Relaxed point defects in TeHf2N2 (Immm)

Each is one defect in a periodic cell, named by the atoms that it adds and removes. Nearby atoms may have rearranged, and its site needn't be the most stable one. Unless it was free, the lattice is the bulk crystal's, which may come from another functional.

One Te vacancy (Hf96N96Te47, charge +2), relaxed in r2SCAN:
239
Lattice="-15.9576 0 0 -7.9788 15.3038 0 -5.9841 1.913 -18.8159" pbc="T T T"
Te -9.253 1.912 -18.814
Hf -17.983 3.839 -16.513
Hf -13.964 3.825 -16.517
Hf -9.946 3.839 -16.511
Hf -13.964 7.642 -16.508
Hf -21.943 7.691 -16.472
Hf -17.95 7.658 -16.513
Hf -9.979 7.658 -16.513
Hf -13.964 11.439 -16.471
Hf -25.929 11.473 -16.513
Hf -21.942 11.488 -16.509
Hf -17.956 11.472 -16.512
Hf -25.961 15.289 -16.512
Hf -21.942 15.303 -16.516
Hf -17.924 15.29 -16.51
Hf -21.944 3.938 -16.403
Hf -13.964 15.19 -16.402
N -15.97 3.824 -15.892
N -11.958 3.824 -15.889
N -23.943 7.658 -15.853
N -19.943 7.658 -15.853
N -15.955 7.657 -15.861
N -11.973 7.657 -15.861
N -23.934 11.473 -15.863
N -19.952 11.473 -15.861
N -15.965 11.472 -15.85
N -11.964 11.472 -15.852
N -23.949 15.305 -15.892
N -19.936 15.305 -15.888
N -19.946 3.861 -15.798
N -7.983 3.861 -15.796
N -27.924 15.267 -15.797
N -15.961 15.267 -15.794
N -5.986 1.912 -15.625
N -17.975 1.912 -15.512
N -13.964 1.913 -15.495
N -9.954 1.913 -15.509
N -17.949 5.75 -15.48
N -13.964 5.739 -15.494
N -9.979 5.75 -15.479
N -21.943 9.556 -15.472
N -17.954 9.565 -15.477
N -13.964 9.574 -15.471
N -9.975 9.565 -15.478
N -25.928 13.38 -15.478
N -21.942 13.39 -15.494
N -17.958 13.379 -15.477
N -21.943 5.769 -15.413
N -13.964 13.36 -15.411
Hf -15.971 1.913 -14.859
Hf -11.957 1.912 -14.856
Hf -19.96 1.912 -14.845
Hf -7.969 1.913 -14.843
Hf -15.96 5.732 -14.838
Hf -11.969 5.733 -14.837
Hf -19.92 5.772 -14.788
Hf -8.009 5.773 -14.787
Hf -23.947 9.574 -14.821
Hf -19.939 9.573 -14.82
Hf -15.968 9.556 -14.819
Hf -11.961 9.557 -14.82
Hf -23.938 13.397 -14.838
Hf -19.947 13.396 -14.835
Hf -15.987 13.356 -14.784
Hf -11.941 13.356 -14.786
Te -15.962 3.819 -12.559
Te -11.96 3.818 -12.554
Te -23.944 15.314 -12.556
Te -19.939 15.311 -12.551
Te -19.956 3.818 -12.532
Te -7.97 3.819 -12.53
Te -15.96 7.64 -12.538
Te -11.97 7.641 -12.539
Te -19.945 7.669 -12.521
Te -7.985 7.671 -12.52
Te -23.937 11.492 -12.542
Te -19.944 11.491 -12.538
Te -15.962 11.456 -12.515
Te -11.966 11.456 -12.517
Te -15.956 15.311 -12.525
Te -11.979 15.31 -12.529
Hf -17.956 3.822 -10.279
Hf -13.961 3.823 -10.288
Hf -9.969 3.821 -10.27
Hf -5.985 3.821 -10.259
Hf -21.942 7.651 -10.263
Hf -17.951 7.653 -10.268
Hf -13.963 7.653 -10.274
Hf -9.975 7.651 -10.267
Hf -21.94 11.481 -10.273
Hf -17.952 11.481 -10.259
Hf -13.964 11.482 -10.253
Hf -9.973 11.48 -10.267
Hf -25.935 15.306 -10.276
Hf -21.94 15.305 -10.286
Hf -17.948 15.305 -10.265
Hf -13.965 15.304 -10.255
N -17.954 1.913 -9.508
N -13.961 1.913 -9.517
N -9.972 1.912 -9.494
N -5.986 1.912 -9.484
N -17.952 5.737 -9.512
N -13.962 5.736 -9.517
N -9.973 5.736 -9.504
N -5.985 5.736 -9.497
N -21.941 9.567 -9.506
N -17.951 9.566 -9.498
N -13.964 9.565 -9.499
N -9.974 9.565 -9.504
N -21.94 13.394 -9.511
N -17.951 13.394 -9.49
N -13.964 13.393 -9.483
N -9.975 13.393 -9.506
N -19.945 3.824 -9.31
N -15.956 3.824 -9.333
N -11.969 3.823 -9.325
N -7.981 3.823 -9.305
N -19.947 7.652 -9.312
N -15.957 7.652 -9.317
N -11.969 7.651 -9.318
N -7.979 7.65 -9.31
N -23.935 11.48 -9.319
N -19.948 11.481 -9.311
N -15.958 11.481 -9.298
N -11.968 11.48 -9.304
N -23.935 15.305 -9.332
N -19.948 15.305 -9.322
N -15.96 15.304 -9.298
N -11.967 15.304 -9.308
Hf -15.955 1.912 -8.56
Hf -11.972 1.912 -8.551
Hf -15.956 5.735 -8.562
Hf -11.968 5.735 -8.557
Hf -7.978 9.566 -8.553
Hf -23.935 13.396 -8.556
Hf -7.98 1.912 -8.53
Hf -3.985 1.911 -8.539
Hf -19.947 5.737 -8.548
Hf -7.98 5.736 -8.542
Hf -19.945 9.566 -8.548
Hf -15.957 9.564 -8.542
Hf -11.97 9.564 -8.548
Hf -19.951 13.396 -8.545
Hf -15.959 13.394 -8.528
Hf -11.964 13.394 -8.537
Te -17.941 1.907 -6.286
Te -13.964 1.905 -6.29
Te -9.982 1.906 -6.264
Te -5.976 1.904 -6.259
Te -9.976 5.726 -6.278
Te -5.983 5.726 -6.274
Te -17.953 5.761 -6.298
Te -13.958 5.76 -6.301
Te -21.936 9.545 -6.295
Te -9.975 9.547 -6.295
Te -17.949 9.576 -6.277
Te -13.96 9.578 -6.277
Te -21.95 13.398 -6.286
Te -17.96 13.399 -6.261
Te -13.958 13.399 -6.256
Te -9.965 13.4 -6.283
Hf -9.973 3.821 -3.98
Hf -5.982 3.82 -3.978
Hf -17.979 3.861 -4.03
Hf -13.933 3.861 -4.032
Hf -9.981 7.644 -3.996
Hf -5.974 7.643 -3.995
Hf -17.96 7.66 -3.996
Hf -13.952 7.661 -3.996
Hf -21.911 11.443 -4.028
Hf -10 11.444 -4.028
Hf -17.951 11.484 -3.979
Hf -13.96 11.485 -3.977
Hf -21.951 15.304 -3.973
Hf -17.963 15.305 -3.96
Hf -13.949 15.304 -3.957
Hf -9.961 15.305 -3.97
N -15.956 3.857 -3.405
N -7.977 11.448 -3.402
N -11.962 3.837 -3.338
N -7.978 3.827 -3.322
N -3.992 3.837 -3.337
N -15.956 7.643 -3.344
N -19.945 7.652 -3.338
N -11.967 7.652 -3.338
N -7.977 7.661 -3.344
N -19.941 11.467 -3.337
N -15.956 11.478 -3.321
N -11.971 11.467 -3.335
N -19.967 15.304 -3.306
N -15.957 15.304 -3.321
N -11.945 15.305 -3.304
N -23.934 15.304 -3.19
N -13.959 1.949 -3.022
N -1.996 1.95 -3.018
N -17.956 5.745 -2.963
N -13.955 5.745 -2.965
N -9.968 5.744 -2.954
N -5.987 5.743 -2.952
N -17.947 9.56 -2.954
N -13.965 9.56 -2.954
N -9.978 9.559 -2.963
N -5.977 9.559 -2.962
N -21.937 13.355 -3.019
N -9.974 13.356 -3.017
N -9.984 1.912 -2.927
N -5.971 1.912 -2.924
N -17.962 13.392 -2.926
N -13.95 13.393 -2.923
Hf -15.956 2.026 -2.414
Hf -7.976 13.279 -2.412
Hf -11.996 1.927 -2.306
Hf -7.978 1.913 -2.299
Hf -3.959 1.928 -2.304
Hf -11.964 5.744 -2.303
Hf -7.978 5.728 -2.307
Hf -3.991 5.744 -2.303
Hf -15.956 5.778 -2.345
Hf -7.977 9.525 -2.344
Hf -19.942 9.559 -2.303
Hf -15.956 9.575 -2.307
Hf -11.97 9.559 -2.303
Hf -19.974 13.378 -2.304
Hf -15.957 13.391 -2.299
Hf -11.937 13.378 -2.303
Te -12.689 0.001 -0.002
Te -7.983 0 0
Te -15.955 3.499 0
Te -11.937 3.817 0
Te -4.017 3.819 0
Te -7.977 3.882 0.001
Te -15.961 7.51 0
Te -11.972 7.652 0
Te -3.993 7.652 0
Te -7.981 7.794 0.001
Te -15.948 11.421 -0.001
Te -19.906 11.484 0.001
Te -11.989 11.487 0.001
Te -7.971 11.803 0.001
